Relaxed crystal structures

PbOsCl6 (R-3), relaxed in r2SCAN+rVV10:
{"group": "R-3", "cell": {"a": 6.303, "c": 17.579}, "sites": [["Pb", "3a", 0, 0, 0], ["Os", "3b", 0, 0, 0.5], ["Cl", "18f", 0.0085, 0.3898, 0.091]]}

CdPtCl6 (R-3), relaxed in r2SCAN+rVV10:
{"group": "R-3", "cell": {"a": 6.079, "c": 16.879}, "sites": [["Cd", "3a", 0, 0, 0], ["Pt", "3b", 0, 0, 0.5], ["Cl", "18f", 0.0072, 0.3643, 0.0876]]}

NiPtCl6 (R-3), relaxed in r2SCAN+rVV10:
{"group": "R-3", "cell": {"a": 5.871, "c": 16.13}, "sites": [["Ni", "3a", 0, 0, 0], ["Pt", "3b", 0, 0, 0.5], ["Cl", "18f", 0.006, 0.3392, 0.0835]]}

NiPdCl6 (R-3), relaxed in r2SCAN+rVV10:
{"group": "R-3", "cell": {"a": 5.866, "c": 16.097}, "sites": [["Ni", "3a", 0, 0, 0], ["Pd", "3b", 0, 0, 0.5], ["Cl", "18f", 0.0066, 0.3368, 0.0829]]}

NiPtCl6 (R3), relaxed in r2SCAN+rVV10:
{"group": "R3", "cell": {"a": 5.99, "c": 17.095}, "sites": [["Ni", "3a", 0, 0, 0.3333], ["Pt", "3a", 0, 0, 0.666], ["Cl", "9b", 0.3532, 0.0085, 0.0772], ["Cl", "9b", 0.6514, 0.0061, 0.9217]]}

CdPtCl6 (R3), relaxed in r2SCAN+rVV10:
{"group": "R3", "cell": {"a": 6.353, "c": 16.938}, "sites": [["Cd", "3a", 0, 0, 0.3333], ["Pt", "3a", 0, 0, 0.6614], ["Cl", "9b", 0.363, 0.0408, 0.0752], ["Cl", "9b", 0.6571, 0.0308, 0.9144]]}

HgPdCl6 (R-3), relaxed in r2SCAN+rVV10:
{"group": "R-3", "cell": {"a": 6.092, "c": 16.976}, "sites": [["Hg", "3a", 0, 0, 0], ["Pd", "3b", 0, 0, 0.5], ["Cl", "18f", 0.0061, 0.367, 0.0881]]}

HgPtCl6 (R-3), relaxed in r2SCAN+rVV10:
{"group": "R-3", "cell": {"a": 6.106, "c": 17.011}, "sites": [["Hg", "3a", 0, 0, 0], ["Pt", "3b", 0, 0, 0.5], ["Cl", "18f", 0.0065, 0.3686, 0.0883]]}

HgPtCl6 (R3), relaxed in r2SCAN+rVV10:
{"group": "R3", "cell": {"a": 6.45, "c": 16.654}, "sites": [["Hg", "3a", 0, 0, 0.3333], ["Pt", "3a", 0, 0, 0.6557], ["Cl", "9b", 0.3636, 0.0499, 0.0708], ["Cl", "9b", 0.6531, 0.0334, 0.908]]}

AgPtCl6 (R-3), relaxed in r2SCAN+rVV10:
{"group": "R-3", "cell": {"a": 5.982, "c": 17.006}, "sites": [["Ag", "3a", 0, 0, 0], ["Pt", "3b", 0, 0, 0.5], ["Cl", "18f", 0.0039, 0.3598, 0.0878]]}

BiRhCl6 (R-3), relaxed in r2SCAN+rVV10:
{"group": "R-3", "cell": {"a": 6.165, "c": 17.276}, "sites": [["Bi", "3a", 0, 0, 0], ["Rh", "3b", 0, 0, 0.5], ["Cl", "18f", 0.0067, 0.3707, 0.0892]]}

CdPdCl6 (R-3), relaxed in r2SCAN+rVV10:
{"group": "R-3", "cell": {"a": 6.067, "c": 16.851}, "sites": [["Cd", "3a", 0, 0, 0], ["Pd", "3b", 0, 0, 0.5], ["Cl", "18f", 0.0067, 0.3637, 0.0875]]}

CdPdCl6 (R3), relaxed in r2SCAN+rVV10:
{"group": "R3", "cell": {"a": 6.33, "c": 16.809}, "sites": [["Cd", "3a", 0, 0, 0.3333], ["Pd", "3a", 0, 0, 0.6601], ["Cl", "9b", 0.3612, 0.0418, 0.0748], ["Cl", "9b", 0.6553, 0.0297, 0.9123]]}
